Relaxed crystal structures

Ca2Al3Si (R-3m), relaxed in r2SCAN:
{"group": "R-3m", "cell": {"a": 5.504, "c": 13.838}, "sites": [["Ca", "6c", 0, 0, 0.3744], ["Al", "9d", 0.5, 0, 0.5], ["Si", "3a", 0, 0, 0]]}
